Relaxed structures from a DFT study of the gas-phase insertion MoO2Br2 + SiH2 → MoO2(SiH2Br)Br

They can include metastable forms and fragments. Learned potentials proposed many of the starting structures.

A free molecule (2 Br, 2 H, 1 Mo, 2 O and 1 Si atoms, singlet), relaxed in ωB97X-D3(BJ):
8
pbc="F F F"
Mo 0.666 0.874 -0.674
Br -0.888 2.652 -1.038
O 2.037 1.292 0.175
O 1.095 -0.056 -1.985
Si -0.374 -0.904 0.804
H 0.437 -2.135 0.923
H -0.753 -0.389 2.141
Br -2.221 -1.333 -0.347

An intermediate (2 Br, 2 H, 1 Mo, 2 O and 1 Si atoms, singlet), relaxed in ωB97X-D3(BJ):
8
pbc="F F F"
Mo 0.42 0.719 -0.715
Br -0.964 2.383 -1.871
Br -1.997 0.033 0.408
O 1.581 1.559 0.137
O 1.146 -0.21 -1.895
Si -0.08 -1.076 0.952
H -0.252 -2.496 0.58
H 0.146 -0.913 2.404
